Relaxed structures: Fm-3m NdS(100) on I-42m Cu2WS4(001)

9 cells of NdS(100) on 5 of Cu2WS4(001), with [01-1] along [120]; the film is strained by −0.8% and −0.8% in the plane and +0.4% along its normal. The learned potential PET-MAD placed the film on the substrate, for up to three pairs of terminations. DFT then relaxed up to 6 Å on each side of the interface, with the rest of the substrate held and the rest of the film rigid, and the same atoms of each slab alone.

The interface (40 Cu, 45 Nd, 125 S and 20 W atoms), relaxed in r2SCAN+rVV10:
230
Lattice="5.3975 10.7949 0 -10.7949 5.3975 0 0 0 46.08" pbc="T T F"
S -6.807 3.987 6.732
S -1.409 3.987 6.732
S -9.388 6.806 6.732
S -3.991 6.806 6.732
S 1.407 6.806 6.732
S -6.807 9.384 6.732
S -1.409 9.384 6.732
S 3.988 9.385 6.732
S -3.991 12.203 6.732
S 1.407 12.203 6.732
W -2.7 2.698 8.019
Cu 0 2.694 8.035
Cu -8.098 5.398 8.031
Cu -2.701 5.398 8.031
Cu 2.697 5.398 8.031
W -8.097 8.096 8.019
Cu -5.397 8.092 8.035
W -2.7 8.096 8.019
Cu 0 8.092 8.035
W 2.698 8.096 8.019
Cu -2.701 10.795 8.031
Cu 2.697 10.795 8.031
Cu -5.397 13.489 8.035
W -2.7 13.493 8.019
Cu 0 13.489 8.035
S -1.416 1.41 9.318
S -3.988 3.984 9.318
S 1.409 3.984 9.318
S -6.813 6.808 9.318
S -1.416 6.808 9.318
S -3.988 9.381 9.318
S 1.409 9.381 9.318
S -6.813 12.205 9.318
S -1.416 12.205 9.318
S -3.988 14.779 9.318
S -6.686 4.109 11.85
S -1.288 4.11 11.85
S -9.507 6.686 11.85
S -4.109 6.686 11.85
S 1.288 6.686 11.85
S -6.685 9.507 11.85
S -1.288 9.507 11.85
S 4.11 9.507 11.85
S -4.109 12.083 11.85
S 1.288 12.083 11.85
W 0 0 13.138
Cu -5.397 2.699 13.138
Cu 0 2.699 13.138
Cu -8.096 5.397 13.138
W -5.397 5.398 13.138
Cu -2.699 5.397 13.138
W 0 5.398 13.138
Cu 2.699 5.398 13.138
Cu -5.397 8.096 13.138
Cu 0 8.096 13.138
W -5.397 10.795 13.138
Cu -2.699 10.795 13.138
W 0 10.795 13.138
Cu 2.699 10.795 13.138
Cu -5.397 13.494 13.138
S -1.288 1.288 14.427
S -4.109 4.109 14.427
S 1.288 4.11 14.427
S -6.686 6.686 14.427
S -1.288 6.686 14.427
S -4.109 9.507 14.427
S 1.288 9.507 14.427
S -6.685 12.083 14.427
S -1.288 12.083 14.427
S -4.109 14.904 14.427
S -6.808 3.987 16.902
S -1.411 3.987 16.902
S -9.384 6.808 16.902
S -3.987 6.808 16.902
S 1.411 6.808 16.902
S -6.808 9.384 16.902
S -1.411 9.384 16.902
S 3.987 9.384 16.902
S -3.987 12.206 16.902
S 1.411 12.206 16.902
Cu -5.397 2.699 18.191
W -2.699 2.699 18.191
Cu 0 2.699 18.191
Cu -8.096 5.397 18.191
Cu -2.699 5.397 18.191
Cu 2.699 5.398 18.191
W -8.096 8.096 18.191
Cu -5.397 8.096 18.191
W -2.699 8.096 18.191
Cu 0 8.096 18.191
W 2.699 8.096 18.191
Cu -2.699 10.795 18.191
Cu 2.699 10.795 18.191
Cu -5.397 13.494 18.191
W -2.699 13.494 18.191
S -1.411 1.411 19.479
S -3.987 3.987 19.479
S 1.411 3.987 19.479
S -6.808 6.808 19.479
S -1.411 6.808 19.479
S -3.987 9.384 19.479
S 1.411 9.384 19.479
S -6.808 12.206 19.479
S -1.411 12.206 19.479
S -3.987 14.782 19.479
S 1.27 11.99 21.74
S -1.252 4.078 21.928
S -6.699 4.215 21.906
S -4.092 6.761 21.946
S 4.077 9.414 21.947
S -6.706 9.477 22.043
S -4.177 12.106 22.013
S -9.503 6.682 22.059
S 1.249 6.716 22.101
S -1.487 9.431 22.065
Cu -5.321 2.725 22.953
Cu -2.674 5.41 23.101
Cu 2.59 10.673 23.116
W -0.093 10.855 23.085
W -5.344 5.409 23.208
W 5.348 10.728 23.228
Cu -0.106 2.638 23.292
W -0.023 5.344 23.304
Cu 2.654 5.346 23.319
Cu -8.085 5.388 23.339
Cu -5.352 8.109 23.313
W -5.446 10.807 23.319
Cu -2.756 10.938 23.338
Cu -5.442 13.469 23.33
Cu -0.138 8.082 23.362
S -3.97 4.003 24.367
S -1.257 12.401 24.436
S -1.52 1.166 24.54
S 1.284 3.964 24.579
S -6.63 6.687 24.605
S -4.067 9.534 24.617
S 1.089 9.573 24.637
S -6.817 12.113 24.598
S -4.074 14.831 24.618
S -1.389 6.59 24.65
Nd 1.158 12.091 25.999
Nd 4.986 10.462 26.683
Nd -2.287 13.964 27.212
Nd -2.261 5.025 27.279
Nd -0.41 8.582 27.265
S -1.408 2.325 27.425
Nd 1.331 3.246 27.441
S -4.971 3.989 27.416
S -8.584 5.92 27.399
S 0.476 5.915 27.407
Nd -5.837 6.765 27.418
Nd 3.167 6.797 27.434
S -3.149 7.693 27.362
S -6.752 9.478 27.35
Nd -4.057 10.368 27.405
S -1.286 11.266 27.44
S -4.97 13.094 27.409
S 2.351 9.58 27.479
Nd -1.369 2.287 30.248
S -2.255 4.989 30.182
Nd -3.157 7.685 30.23
S -0.447 8.59 30.171
Nd -6.765 9.481 30.238
S 4.953 10.387 30.174
S -2.258 13.986 30.152
S 1.33 3.18 30.269
Nd -4.96 4.066 30.251
Nd -8.547 5.893 30.255
Nd 0.462 5.889 30.255
S -5.848 6.783 30.255
S 3.151 6.793 30.268
Nd 2.26 9.495 30.27
S -4.049 10.38 30.252
Nd -1.346 11.296 30.266
S 1.342 12.179 30.267
Nd -4.944 13.082 30.258
S -1.352 2.29 33.113
Nd 1.347 3.19 33.113
S -4.95 4.09 33.113
Nd -2.251 4.989 33.113
S -8.548 5.889 33.113
S 0.448 5.889 33.113
Nd -5.85 6.788 33.113
Nd 3.146 6.788 33.113
S -3.151 7.688 33.113
Nd -0.452 8.587 33.113
S -6.749 9.487 33.113
S 2.247 9.487 33.113
Nd -4.05 10.386 33.113
Nd 4.945 10.387 33.113
S -1.352 11.286 33.113
Nd 1.347 12.186 33.113
S -4.95 13.085 33.113
Nd -2.251 13.985 33.113
Nd -1.349 2.297 36.075
S 1.349 3.197 36.058
Nd -4.948 4.096 36.075
S -2.25 4.996 36.058
Nd -8.546 5.896 36.075
Nd 0.45 5.896 36.075
S -5.848 6.795 36.058
S 3.148 6.795 36.058
Nd -3.148 7.695 36.075
S -0.451 8.594 36.058
Nd -6.747 9.494 36.075
Nd 2.249 9.494 36.075
S -4.049 10.394 36.058
S 4.947 10.394 36.058
Nd -1.349 11.293 36.075
S 1.349 12.193 36.058
Nd -4.948 13.092 36.075
S -2.25 13.992 36.058
Nd 1.349 3.197 38.894
Nd -2.249 4.996 38.894
Nd -5.848 6.795 38.894
Nd 3.148 6.795 38.894
Nd -0.45 8.595 38.894
Nd -4.049 10.394 38.894
Nd 4.947 10.394 38.894
Nd 1.349 12.193 38.894
Nd -2.249 13.992 38.894
S -1.349 2.297 39.161
S -4.947 4.096 39.161
S -8.545 5.895 39.161
S 0.45 5.896 39.161
S -3.148 7.695 39.161
S -6.746 9.494 39.161
S 2.249 9.494 39.161
S -1.349 11.293 39.161
S -4.947 13.092 39.161

The strained slab of Fm-3m NdS(100) alone (45 Nd and 45 S atoms), relaxed in r2SCAN+rVV10:
90
Lattice="5.3975 10.7949 0 -10.7949 5.3975 0 0 0 25.6" pbc="T T F"
S -1.417 2.292 6.912
S -5.015 4.091 6.912
S -8.614 5.89 6.912
S 0.382 5.89 6.912
S -3.216 7.689 6.912
S -6.815 9.488 6.912
S 2.181 9.488 6.912
S -1.417 11.287 6.912
S -5.015 13.086 6.912
Nd 1.282 3.191 7.256
Nd -2.317 4.99 7.256
Nd -5.915 6.789 7.256
Nd 3.081 6.789 7.256
Nd -0.518 8.588 7.256
Nd -4.116 10.388 7.256
Nd 4.88 10.388 7.256
Nd 1.282 12.187 7.256
Nd -2.317 13.986 7.256
Nd -1.416 2.29 9.887
Nd -5.015 4.089 9.887
Nd -8.613 5.889 9.887
Nd 0.383 5.889 9.887
Nd -3.216 7.688 9.887
Nd -6.814 9.487 9.887
Nd 2.182 9.487 9.887
Nd -1.416 11.286 9.887
Nd -5.015 13.085 9.887
S 1.282 3.19 9.995
S -2.316 4.989 9.995
S -5.914 6.788 9.995
S 3.082 6.788 9.995
S -0.517 8.587 9.995
S -4.115 10.386 9.995
S 4.881 10.386 9.995
S 1.282 12.185 9.995
S -2.316 13.985 9.995
S -1.415 2.288 12.804
Nd 1.283 3.187 12.804
S -5.014 4.087 12.804
Nd -2.315 4.986 12.804
S -8.612 5.886 12.804
S 0.384 5.886 12.804
Nd -5.913 6.785 12.804
Nd 3.083 6.785 12.804
S -3.214 7.685 12.804
Nd -0.516 8.585 12.804
S -6.813 9.484 12.804
S 2.183 9.484 12.804
Nd -4.114 10.384 12.804
Nd 4.882 10.384 12.804
S -1.415 11.283 12.804
Nd 1.283 12.183 12.804
S -5.014 13.082 12.804
Nd -2.315 13.982 12.804
S 1.285 3.194 15.749
S -2.313 4.993 15.749
S -5.912 6.793 15.749
S 3.084 6.793 15.749
S -0.514 8.592 15.749
S -4.113 10.391 15.749
S 4.883 10.391 15.749
S 1.285 12.19 15.749
S -2.313 13.989 15.749
Nd -1.413 2.295 15.766
Nd -5.011 4.094 15.766
Nd -8.61 5.893 15.766
Nd 0.386 5.893 15.766
Nd -3.212 7.692 15.766
Nd -6.81 9.491 15.766
Nd 2.185 9.491 15.766
Nd -1.413 11.29 15.766
Nd -5.011 13.089 15.766
Nd 1.285 3.194 18.585
Nd -2.313 4.993 18.585
Nd -5.911 6.793 18.585
Nd 3.084 6.793 18.585
Nd -0.514 8.592 18.585
Nd -4.112 10.391 18.585
Nd 4.884 10.391 18.585
Nd 1.285 12.19 18.585
Nd -2.313 13.989 18.585
S -1.413 2.294 18.851
S -5.011 4.094 18.851
S -8.609 5.893 18.851
S 0.387 5.893 18.851
S -3.212 7.692 18.851
S -6.81 9.491 18.851
S 2.186 9.491 18.851
S -1.413 11.29 18.851
S -5.011 13.089 18.851
